Relaxed structures: F-43m NbFeSb(100) on Pbam PbZrO3(001)

4 cells of NbFeSb(100) on 1 of PbZrO3(001), with [010] along [100]; the film is strained by −0.1% and −0.5% in the plane and +0.3% along its normal. The learned potential PET-MAD placed the film on the substrate, for up to three pairs of terminations. DFT then relaxed up to 6 Å on each side of the interface, with the rest of the substrate held and the rest of the film rigid, and the same atoms of each slab alone.

The interface (32 Fe, 32 Nb, 72 O, 24 Pb, 32 Sb and 24 Zr atoms), relaxed in r2SCAN+rVV10:
216
Lattice="5.8805 0 0 0 11.8044 0 0 0 61.44" pbc="T T F"
Pb 0.816 1.592 6.928
Pb 3.758 4.315 6.927
O 4.185 7.847 7.232
O 1.24 9.854 7.231
Pb 1.85 7.668 7.27
Pb 4.792 10.034 7.264
O 4.606 2.264 7.394
O 1.671 3.641 7.393
O 0.28 0.316 8.82
O 3.228 5.578 8.826
O 0.258 6.092 9.062
O 3.192 11.617 9.059
Zr 4.489 7.271 9.197
Zr 1.544 10.436 9.196
Zr 4.364 1.495 9.331
Zr 1.427 4.406 9.33
O 2.529 8.52 9.336
O 5.467 9.186 9.335
O 2.973 2.888 9.838
O 0.034 3.013 9.835
O 4.71 1.018 11.34
Pb 1.242 1.542 11.318
Pb 4.179 4.365 11.318
O 1.774 4.884 11.341
O 4.12 7.146 11.261
Pb 1.685 7.46 11.329
Pb 4.629 10.252 11.331
O 1.182 10.557 11.26
O 0.182 2.816 13.102
O 3.122 3.086 13.102
O 2.759 8.718 13.102
O 5.699 8.989 13.102
Zr 4.36 1.469 13.367
Zr 1.42 4.433 13.367
Zr 4.46 7.371 13.367
Zr 1.52 10.335 13.367
O 2.94 0 13.548
O 0 5.902 13.548
O 0 0 13.755
O 2.94 5.902 13.755
Pb 1.189 1.45 15.413
O 4.562 1.858 15.413
O 1.622 4.045 15.413
Pb 4.129 4.452 15.413
Pb 1.752 7.352 15.413
O 4.259 7.76 15.413
O 1.319 9.947 15.413
Pb 4.692 10.354 15.413
O 0 0 17.07
O 2.94 5.902 17.07
O 2.94 0 17.277
O 0 5.902 17.277
Zr 4.36 1.469 17.458
Zr 1.42 4.433 17.458
Zr 4.46 7.371 17.458
Zr 1.52 10.335 17.458
O 0.182 2.816 17.723
O 3.122 3.086 17.723
O 2.759 8.718 17.723
O 5.699 8.989 17.723
O 4.705 1.11 19.509
Pb 1.231 1.52 19.509
Pb 4.172 4.382 19.509
O 1.764 4.792 19.509
O 4.116 7.013 19.509
Pb 1.709 7.422 19.509
Pb 4.649 10.284 19.509
O 1.176 10.694 19.509
O 0.182 2.816 21.295
O 3.122 3.086 21.295
O 2.759 8.718 21.295
O 5.699 8.989 21.295
Zr 4.36 1.469 21.56
Zr 1.42 4.433 21.56
Zr 4.46 7.371 21.56
Zr 1.52 10.335 21.56
O 2.94 0 21.741
O 0 5.902 21.741
O 0 0 21.948
O 2.94 5.902 21.948
Pb 1.189 1.45 23.606
O 4.562 1.858 23.606
O 1.622 4.045 23.606
Pb 4.129 4.452 23.606
Pb 1.752 7.352 23.606
O 4.259 7.76 23.606
O 1.319 9.947 23.606
Pb 4.692 10.354 23.606
O 0 0 25.263
O 2.94 5.902 25.263
O 2.927 0.007 25.445
O 0.006 5.904 25.359
Zr 4.367 1.443 25.641
Zr 1.426 4.437 25.646
Zr 4.465 7.347 25.639
Zr 1.529 10.315 25.651
O 0.042 2.928 25.914
O 5.749 8.963 25.886
O 3.057 3.055 25.993
O 2.877 8.808 25.97
O 4.645 1.102 27.709
Pb 1.382 1.516 27.743
Pb 4.462 4.214 27.654
O 1.346 4.802 27.721
O 4.441 7.007 27.707
Pb 4.577 10.12 27.66
O 1.171 10.712 27.711
Pb 1.54 7.396 27.822
O 0.139 2.757 29.385
O 3.064 3.108 29.433
O 0.093 8.67 29.354
O 3.011 9.002 29.45
O 2.567 0.303 29.639
Zr 4.337 1.326 29.694
Zr 1.379 4.44 29.713
O 2.545 6.24 29.712
Zr 4.352 7.243 29.71
Zr 1.382 10.366 29.711
O 5.395 5.455 30.348
O 5.393 11.354 30.354
Fe 3.458 3.445 31.263
Fe 3.45 9.344 31.269
Nb 5.167 5.148 32.455
Nb 5.164 11.051 32.456
Nb 2.227 2.183 32.584
Sb 5.211 2.18 32.576
Sb 2.189 5.153 32.614
Nb 2.224 8.079 32.579
Sb 5.208 8.086 32.582
Sb 2.188 11.059 32.614
Fe 3.739 0.679 34.044
Fe 3.739 6.579 34.044
Fe 0.759 3.652 34.083
Fe 0.759 9.556 34.082
Sb 2.237 2.147 35.538
Nb 5.181 2.157 35.537
Nb 2.233 5.105 35.548
Sb 5.171 5.109 35.519
Sb 2.238 8.05 35.536
Nb 5.181 8.059 35.538
Nb 2.233 11.007 35.547
Sb 5.17 11.012 35.52
Fe 0.763 0.678 37.015
Fe 3.703 3.629 37.015
Fe 0.763 6.58 37.015
Fe 3.703 9.531 37.015
Nb 2.233 2.154 38.498
Sb 5.173 2.153 38.497
Sb 2.232 5.104 38.497
Nb 5.174 5.105 38.498
Nb 2.233 8.056 38.498
Sb 5.173 8.056 38.497
Sb 2.232 11.007 38.497
Nb 5.174 11.008 38.498
Fe 3.703 0.678 39.979
Fe 0.763 3.629 39.979
Fe 3.703 6.58 39.979
Fe 0.763 9.531 39.979
Sb 2.232 2.153 41.461
Nb 5.174 2.154 41.462
Nb 2.233 5.105 41.462
Sb 5.173 5.104 41.461
Sb 2.232 8.056 41.461
Nb 5.174 8.056 41.462
Nb 2.233 11.008 41.462
Sb 5.173 11.007 41.461
Fe 0.763 0.678 42.943
Fe 3.703 3.629 42.943
Fe 0.763 6.58 42.943
Fe 3.703 9.531 42.943
Nb 2.233 2.154 44.426
Sb 5.173 2.153 44.425
Sb 2.232 5.104 44.425
Nb 5.174 5.105 44.426
Nb 2.233 8.056 44.426
Sb 5.173 8.056 44.425
Sb 2.232 11.007 44.425
Nb 5.174 11.008 44.426
Fe 3.703 0.678 45.907
Fe 0.763 3.629 45.907
Fe 3.703 6.58 45.907
Fe 0.763 9.531 45.907
Sb 2.232 2.153 47.389
Nb 5.174 2.154 47.39
Nb 2.233 5.105 47.39
Sb 5.173 5.104 47.389
Sb 2.232 8.056 47.389
Nb 5.174 8.056 47.39
Nb 2.233 11.008 47.39
Sb 5.173 11.007 47.389
Fe 0.763 0.678 48.871
Fe 3.703 3.629 48.871
Fe 0.763 6.58 48.871
Fe 3.703 9.531 48.871
Sb 5.179 2.155 50.31
Sb 2.232 5.111 50.311
Sb 5.179 8.057 50.31
Sb 2.232 11.013 50.311
Nb 2.241 2.162 50.399
Nb 5.173 5.104 50.4
Nb 2.241 8.064 50.399
Nb 5.173 11.006 50.4
Fe 3.707 0.681 51.812
Fe 0.766 3.632 51.815
Fe 3.707 6.584 51.812
Fe 0.766 9.534 51.815
Nb 5.315 2.014 53.172
Nb 2.096 5.25 53.178
Nb 5.315 7.916 53.172
Nb 2.096 11.152 53.178
Sb 2.395 2.317 53.496
Sb 5.015 4.947 53.496
Sb 2.395 8.219 53.496
Sb 5.015 10.849 53.496
Fe 0.768 0.68 54.502
Fe 0.768 6.583 54.502

The strained slab of F-43m NbFeSb(100) alone (32 Fe, 32 Nb and 32 Sb atoms), relaxed in r2SCAN+rVV10:
96
Lattice="5.8805 0 0 0 11.8044 0 0 0 38.4" pbc="T T F"
Fe 3.672 3.589 7.702
Fe 3.672 9.491 7.702
Sb 5.282 1.975 8.702
Sb 2.064 5.204 8.703
Sb 5.282 7.877 8.702
Sb 2.064 11.107 8.703
Nb 2.313 2.229 8.937
Nb 5.032 4.951 8.938
Nb 2.313 8.131 8.937
Nb 5.032 10.853 8.938
Fe 3.674 0.638 10.332
Fe 0.733 3.589 10.334
Fe 3.674 6.54 10.332
Fe 0.733 9.491 10.334
Sb 2.199 2.108 11.828
Nb 5.141 2.116 11.755
Nb 2.207 5.061 11.754
Sb 5.148 5.07 11.828
Sb 2.199 8.01 11.828
Nb 5.141 8.019 11.755
Nb 2.207 10.963 11.754
Sb 5.148 10.972 11.828
Fe 0.734 0.637 13.272
Fe 3.674 3.588 13.272
Fe 0.734 6.539 13.272
Fe 3.674 9.49 13.272
Nb 2.204 2.114 14.755
Sb 5.143 2.113 14.754
Sb 2.203 5.064 14.754
Nb 5.144 5.065 14.755
Nb 2.204 8.016 14.755
Sb 5.143 8.015 14.754
Sb 2.203 10.966 14.754
Nb 5.144 10.967 14.755
Fe 3.674 0.637 16.236
Fe 0.734 3.588 16.236
Fe 3.674 6.539 16.236
Fe 0.734 9.49 16.236
Sb 2.203 2.113 17.718
Nb 5.144 2.114 17.719
Nb 2.204 5.065 17.719
Sb 5.143 5.064 17.718
Sb 2.203 8.015 17.718
Nb 5.144 8.016 17.719
Nb 2.204 10.967 17.719
Sb 5.143 10.966 17.718
Fe 0.734 0.637 19.2
Fe 3.674 3.588 19.2
Fe 0.734 6.539 19.2
Fe 3.674 9.49 19.2
Nb 2.204 2.114 20.683
Sb 5.143 2.113 20.682
Sb 2.203 5.064 20.682
Nb 5.144 5.065 20.683
Nb 2.204 8.016 20.683
Sb 5.143 8.015 20.682
Sb 2.203 10.966 20.682
Nb 5.144 10.967 20.683
Fe 3.674 0.637 22.164
Fe 0.734 3.588 22.164
Fe 3.674 6.539 22.164
Fe 0.734 9.49 22.164
Sb 2.203 2.113 23.646
Nb 5.144 2.114 23.647
Nb 2.204 5.065 23.647
Sb 5.143 5.064 23.646
Sb 2.203 8.015 23.646
Nb 5.144 8.016 23.647
Nb 2.204 10.967 23.647
Sb 5.143 10.966 23.646
Fe 0.734 0.637 25.128
Fe 3.674 3.588 25.128
Fe 0.734 6.539 25.128
Fe 3.674 9.49 25.128
Sb 5.15 2.114 26.567
Sb 2.203 5.07 26.568
Sb 5.15 8.016 26.567
Sb 2.203 10.973 26.568
Nb 2.212 2.121 26.656
Nb 5.143 5.063 26.656
Nb 2.212 8.023 26.656
Nb 5.143 10.965 26.656
Fe 3.678 0.641 28.068
Fe 0.737 3.591 28.072
Fe 3.678 6.543 28.068
Fe 0.737 9.493 28.072
Nb 5.286 1.973 29.429
Nb 2.066 5.21 29.435
Nb 5.286 7.875 29.429
Nb 2.066 11.112 29.435
Sb 2.365 2.276 29.752
Sb 4.986 4.906 29.753
Sb 2.365 8.179 29.752
Sb 4.986 10.809 29.753
Fe 0.739 0.64 30.758
Fe 0.739 6.542 30.758

The interface (32 Fe, 32 Nb, 72 O, 24 Pb, 32 Sb and 24 Zr atoms), relaxed in r2SCAN+rVV10:
216
Lattice="5.8805 0 0 0 11.8044 0 0 0 60.48" pbc="T T F"
Pb 1.123 1.361 6.55
Pb 4.069 4.543 6.558
Pb 1.805 7.257 6.566
Pb 4.75 10.448 6.565
O 4.814 0.945 6.689
O 1.878 4.953 6.689
O 3.997 6.843 6.691
O 1.06 10.867 6.69
O 0.334 2.697 8.37
O 3.272 3.201 8.369
O 2.614 8.608 8.37
O 5.556 9.095 8.365
Zr 4.384 1.483 8.655
Zr 1.443 4.419 8.656
O 5.875 5.896 8.723
Zr 4.435 7.383 8.655
Zr 1.496 10.324 8.655
O 2.944 11.802 8.726
O 2.935 5.903 9.193
O 5.878 11.8 9.195
Pb 1.174 1.439 10.73
O 4.551 1.85 10.718
O 1.608 4.05 10.718
Pb 4.113 4.468 10.731
Pb 1.763 7.347 10.732
O 4.275 7.749 10.717
O 1.337 9.956 10.718
Pb 4.701 10.369 10.732
O 0 0 12.382
O 2.94 5.902 12.382
O 2.94 0 12.589
O 0 5.902 12.589
Zr 4.36 1.469 12.769
Zr 1.42 4.433 12.769
Zr 4.46 7.371 12.769
Zr 1.52 10.335 12.769
O 0.182 2.816 13.035
O 3.122 3.086 13.035
O 2.759 8.718 13.035
O 5.699 8.989 13.035
O 4.705 1.11 14.821
Pb 1.231 1.52 14.821
Pb 4.172 4.382 14.821
O 1.764 4.792 14.821
O 4.116 7.013 14.821
Pb 1.709 7.422 14.821
Pb 4.649 10.284 14.821
O 1.176 10.694 14.821
O 0.182 2.816 16.607
O 3.122 3.086 16.607
O 2.759 8.718 16.607
O 5.699 8.989 16.607
Zr 4.36 1.469 16.872
Zr 1.42 4.433 16.872
Zr 4.46 7.371 16.872
Zr 1.52 10.335 16.872
O 2.94 0 17.052
O 0 5.902 17.052
O 0 0 17.259
O 2.94 5.902 17.259
Pb 1.189 1.45 18.917
O 4.562 1.858 18.917
O 1.622 4.045 18.917
Pb 4.129 4.452 18.917
Pb 1.752 7.352 18.917
O 4.259 7.76 18.917
O 1.319 9.947 18.917
Pb 4.692 10.354 18.917
O 0 0 20.575
O 2.94 5.902 20.575
O 2.94 0 20.782
O 0 5.902 20.782
Zr 4.36 1.469 20.962
Zr 1.42 4.433 20.962
Zr 4.46 7.371 20.962
Zr 1.52 10.335 20.962
O 0.182 2.816 21.228
O 3.122 3.086 21.228
O 2.759 8.718 21.228
O 5.699 8.989 21.228
O 4.705 1.11 23.014
Pb 1.231 1.52 23.014
Pb 4.172 4.382 23.014
O 1.764 4.792 23.014
O 4.116 7.013 23.014
Pb 1.709 7.422 23.014
Pb 4.649 10.284 23.014
O 1.176 10.694 23.014
O 3.11 3.086 24.745
O 2.812 8.788 24.724
O 0.169 2.826 24.847
O 5.742 8.953 24.803
Zr 4.38 1.47 25.064
Zr 1.456 4.423 25.058
Zr 4.434 7.38 25.061
Zr 1.484 10.31 25.061
O 2.85 0.087 25.206
O 5.88 5.913 25.304
O 2.884 5.963 25.403
O 0.002 0.031 25.486
Pb 1.431 1.313 27.007
O 4.205 1.832 27.128
O 1.663 4.038 27.119
Pb 1.667 7.203 27.101
O 4.147 7.784 27.121
O 1.617 10.004 27.125
Pb 4.313 4.46 27.168
Pb 4.432 10.359 27.223
O 0.105 0.171 28.85
O 3.038 5.751 28.755
O 0.087 6.062 28.861
O 3.094 11.583 28.858
Zr 4.284 1.495 29.12
O 5.494 3.268 29.066
Zr 1.367 4.29 29.108
Zr 4.337 7.42 29.132
O 5.505 9.182 29.055
Zr 1.428 10.222 29.123
O 2.441 2.515 29.773
O 2.458 8.421 29.758
Fe 0.502 0.515 30.68
Fe 0.507 6.413 30.679
Nb 2.212 2.218 31.871
Nb 2.221 8.124 31.865
Sb 5.118 2.233 32.023
Sb 2.263 5.154 31.985
Nb 5.157 5.156 32.002
Sb 5.126 8.13 32.026
Sb 2.25 11.056 32.004
Nb 5.152 11.059 31.995
Fe 3.686 0.73 33.493
Fe 0.787 3.657 33.46
Fe 3.687 6.634 33.493
Fe 0.781 9.559 33.462
Sb 2.218 2.185 34.934
Nb 2.227 5.135 34.949
Sb 2.216 8.087 34.933
Nb 5.16 2.182 34.96
Sb 5.164 5.127 34.953
Nb 5.159 8.084 34.961
Nb 2.225 11.037 34.955
Sb 5.162 11.03 34.952
Fe 0.749 0.705 36.429
Fe 3.689 3.657 36.429
Fe 0.749 6.608 36.429
Fe 3.689 9.559 36.429
Nb 2.22 2.182 37.912
Sb 5.159 2.181 37.911
Sb 2.219 5.132 37.911
Nb 5.16 5.133 37.912
Nb 2.22 8.084 37.912
Sb 5.159 8.083 37.911
Sb 2.219 11.034 37.911
Nb 5.16 11.035 37.912
Fe 3.689 0.705 39.393
Fe 0.749 3.657 39.393
Fe 3.689 6.608 39.393
Fe 0.749 9.559 39.393
Sb 2.219 2.181 40.875
Nb 5.16 2.182 40.876
Nb 2.22 5.133 40.876
Sb 5.159 5.132 40.875
Sb 2.219 8.083 40.875
Nb 5.16 8.084 40.876
Nb 2.22 11.035 40.876
Sb 5.159 11.034 40.875
Fe 0.749 0.705 42.357
Fe 3.689 3.657 42.357
Fe 0.749 6.608 42.357
Fe 3.689 9.559 42.357
Nb 2.22 2.182 43.84
Sb 5.159 2.181 43.839
Sb 2.219 5.132 43.839
Nb 5.16 5.133 43.84
Nb 2.22 8.084 43.84
Sb 5.159 8.083 43.839
Sb 2.219 11.034 43.839
Nb 5.16 11.035 43.84
Fe 3.689 0.705 45.321
Fe 0.749 3.657 45.321
Fe 3.689 6.608 45.321
Fe 0.749 9.559 45.321
Sb 2.219 2.181 46.803
Nb 5.16 2.182 46.804
Nb 2.22 5.133 46.804
Sb 5.159 5.132 46.803
Sb 2.219 8.083 46.803
Nb 5.16 8.084 46.804
Nb 2.22 11.035 46.804
Sb 5.159 11.034 46.803
Fe 0.749 0.705 48.285
Fe 3.689 3.657 48.285
Fe 0.749 6.608 48.285
Fe 3.689 9.559 48.285
Sb 5.159 2.188 49.725
Sb 2.225 5.134 49.724
Sb 5.159 8.09 49.725
Sb 2.225 11.036 49.724
Nb 2.218 2.18 49.814
Nb 5.168 5.14 49.813
Nb 2.218 8.083 49.814
Nb 5.168 11.042 49.813
Fe 3.693 0.708 51.229
Fe 0.753 3.66 51.226
Fe 3.693 6.61 51.229
Fe 0.753 9.562 51.226
Nb 5.022 2.327 52.592
Nb 2.361 4.993 52.587
Nb 5.022 8.229 52.592
Nb 2.361 10.895 52.587
Sb 2.061 2.024 52.91
Sb 5.321 5.296 52.91
Sb 2.061 7.926 52.91
Sb 5.321 11.198 52.91
Fe 3.695 3.659 53.916
Fe 3.695 9.561 53.916

The interface (32 Fe, 32 Nb, 72 O, 24 Pb, 32 Sb and 24 Zr atoms), relaxed in r2SCAN+rVV10:
216
Lattice="5.8805 0 0 0 11.8044 0 0 0 61.44" pbc="T T F"
O 0.055 2.835 6.838
O 2.994 3.064 6.84
O 2.888 8.742 6.836
O 5.832 8.959 6.826
O 2.938 0.002 7.112
Zr 4.312 1.585 7.14
Zr 1.372 4.317 7.142
O 5.872 5.895 7.118
Zr 4.505 7.492 7.14
Zr 1.564 10.216 7.143
O 2.937 5.903 7.423
O 0.001 11.802 7.423
Pb 1.255 1.322 8.938
Pb 4.201 4.589 8.935
Pb 1.68 7.224 8.947
Pb 4.617 10.495 8.954
O 4.401 1.775 9.079
O 1.453 4.12 9.081
O 4.426 7.681 9.08
O 1.484 10.019 9.082
O 0.002 0 10.677
O 2.937 5.905 10.674
O 5.878 5.901 11.016
O 2.945 11.802 11.013
Zr 4.368 1.481 11.156
Zr 1.427 4.426 11.155
Zr 4.452 7.381 11.155
Zr 1.513 10.328 11.156
O 0.182 2.816 11.413
O 3.122 3.086 11.413
O 2.759 8.718 11.413
O 5.699 8.989 11.413
O 4.705 1.11 13.199
Pb 1.231 1.52 13.199
Pb 4.172 4.382 13.199
O 1.764 4.792 13.199
O 4.116 7.013 13.199
Pb 1.709 7.422 13.199
Pb 4.649 10.284 13.199
O 1.176 10.694 13.199
O 0.182 2.816 14.985
O 3.122 3.086 14.985
O 2.759 8.718 14.985
O 5.699 8.989 14.985
Zr 4.36 1.469 15.25
Zr 1.42 4.433 15.25
Zr 4.46 7.371 15.25
Zr 1.52 10.335 15.25
O 2.94 0 15.43
O 0 5.902 15.43
O 0 0 15.637
O 2.94 5.902 15.637
Pb 1.189 1.45 17.295
O 4.562 1.858 17.295
O 1.622 4.045 17.295
Pb 4.129 4.452 17.295
Pb 1.752 7.352 17.295
O 4.259 7.76 17.295
O 1.319 9.947 17.295
Pb 4.692 10.354 17.295
O 0 0 18.953
O 2.94 5.902 18.953
O 2.94 0 19.16
O 0 5.902 19.16
Zr 4.36 1.469 19.34
Zr 1.42 4.433 19.34
Zr 4.46 7.371 19.34
Zr 1.52 10.335 19.34
O 0.182 2.816 19.606
O 3.122 3.086 19.606
O 2.759 8.718 19.606
O 5.699 8.989 19.606
O 4.705 1.11 21.392
Pb 1.231 1.52 21.392
Pb 4.172 4.382 21.392
O 1.764 4.792 21.392
O 4.116 7.013 21.392
Pb 1.709 7.422 21.392
Pb 4.649 10.284 21.392
O 1.176 10.694 21.392
O 0.182 2.816 23.178
O 3.122 3.086 23.178
O 2.759 8.718 23.178
O 5.699 8.989 23.178
Zr 4.36 1.469 23.443
Zr 1.42 4.433 23.443
Zr 4.46 7.371 23.443
Zr 1.52 10.335 23.443
O 2.94 0 23.623
O 0 5.902 23.623
O 0 0 23.83
O 2.94 5.902 23.83
Pb 1.215 1.424 25.506
O 4.51 1.87 25.481
O 1.637 4.076 25.501
Pb 4.098 4.43 25.49
Pb 1.738 7.318 25.475
O 4.314 7.736 25.495
O 1.29 9.939 25.484
Pb 4.712 10.366 25.46
O 2.945 5.922 27.111
O 5.834 11.793 27.05
O 2.862 0.076 27.314
Zr 4.367 1.444 27.504
O 0.026 5.91 27.513
Zr 4.432 7.387 27.516
Zr 1.532 10.326 27.547
Zr 1.433 4.388 27.576
O 0.231 2.743 27.803
O 3.195 3.134 27.774
O 2.764 8.713 27.808
O 5.716 8.967 27.863
Pb 4.145 4.421 29.546
O 1.925 4.893 29.534
Pb 1.599 7.211 29.504
O 1.088 10.91 29.473
O 4.614 1.103 29.603
O 4.077 6.957 29.597
Pb 1.206 1.375 29.65
Pb 4.815 10.201 29.712
Fe 4.404 1.352 31.372
Fe 4.162 7.199 31.383
Sb 2.792 2.885 32.633
Sb 5.795 5.698 32.643
Sb 2.638 8.838 32.607
Nb 2.814 5.838 32.731
Sb 0.009 11.555 32.677
Nb 5.757 2.752 32.76
Nb 5.571 8.645 32.787
Nb 2.925 11.754 32.769
Fe 1.361 1.361 34.201
Fe 4.281 4.298 34.197
Fe 1.328 7.252 34.192
Fe 4.258 10.206 34.197
Nb 2.813 2.834 35.648
Nb 5.747 5.778 35.646
Nb 2.803 8.725 35.639
Sb 5.753 2.832 35.686
Sb 2.806 5.777 35.677
Sb 5.747 8.732 35.69
Sb 2.807 11.681 35.693
Nb 5.748 11.685 35.66
Fe 4.278 1.353 37.146
Fe 1.338 4.304 37.146
Fe 4.278 7.255 37.146
Fe 1.338 10.206 37.146
Sb 2.807 2.829 38.628
Nb 5.749 2.829 38.629
Nb 2.808 5.781 38.629
Sb 5.748 5.78 38.628
Sb 2.807 8.731 38.628
Nb 5.749 8.732 38.629
Nb 2.808 11.683 38.629
Sb 5.748 11.682 38.628
Fe 1.338 1.353 40.11
Fe 4.278 4.304 40.11
Fe 1.338 7.255 40.11
Fe 4.278 10.206 40.11
Nb 2.808 2.829 41.593
Sb 5.748 2.829 41.592
Sb 2.807 5.78 41.592
Nb 5.749 5.781 41.593
Nb 2.808 8.732 41.593
Sb 5.748 8.731 41.592
Sb 2.807 11.682 41.592
Nb 5.749 11.683 41.593
Fe 4.278 1.353 43.074
Fe 1.338 4.304 43.074
Fe 4.278 7.255 43.074
Fe 1.338 10.206 43.074
Sb 2.807 2.829 44.556
Nb 5.749 2.829 44.557
Nb 2.808 5.781 44.557
Sb 5.748 5.78 44.556
Sb 2.807 8.731 44.556
Nb 5.749 8.732 44.557
Nb 2.808 11.683 44.557
Sb 5.748 11.682 44.556
Fe 1.338 1.353 46.038
Fe 4.278 4.304 46.038
Fe 1.338 7.255 46.038
Fe 4.278 10.206 46.038
Nb 2.808 2.829 47.521
Sb 5.748 2.829 47.52
Sb 2.807 5.78 47.52
Nb 5.749 5.781 47.521
Nb 2.808 8.732 47.521
Sb 5.748 8.731 47.52
Sb 2.807 11.682 47.52
Nb 5.749 11.683 47.521
Fe 4.278 1.353 49.002
Fe 1.338 4.304 49.002
Fe 4.278 7.255 49.002
Fe 1.338 10.206 49.002
Sb 2.807 2.835 50.442
Sb 5.754 5.781 50.441
Sb 2.807 8.738 50.442
Sb 5.754 11.683 50.441
Nb 5.747 2.828 50.53
Nb 2.816 5.788 50.53
Nb 5.747 8.73 50.53
Nb 2.816 11.69 50.53
Fe 1.341 1.356 51.946
Fe 4.282 4.308 51.942
Fe 1.341 7.258 51.946
Fe 4.282 10.21 51.942
Nb 2.671 2.974 53.309
Nb 0.01 5.64 53.303
Nb 2.671 8.877 53.309
Nb 0.01 11.542 53.303
Sb 2.97 0.041 53.626
Sb 5.59 2.671 53.627
Sb 2.97 5.944 53.626
Sb 5.59 8.573 53.627
Fe 1.343 4.307 54.632
Fe 1.343 10.209 54.632
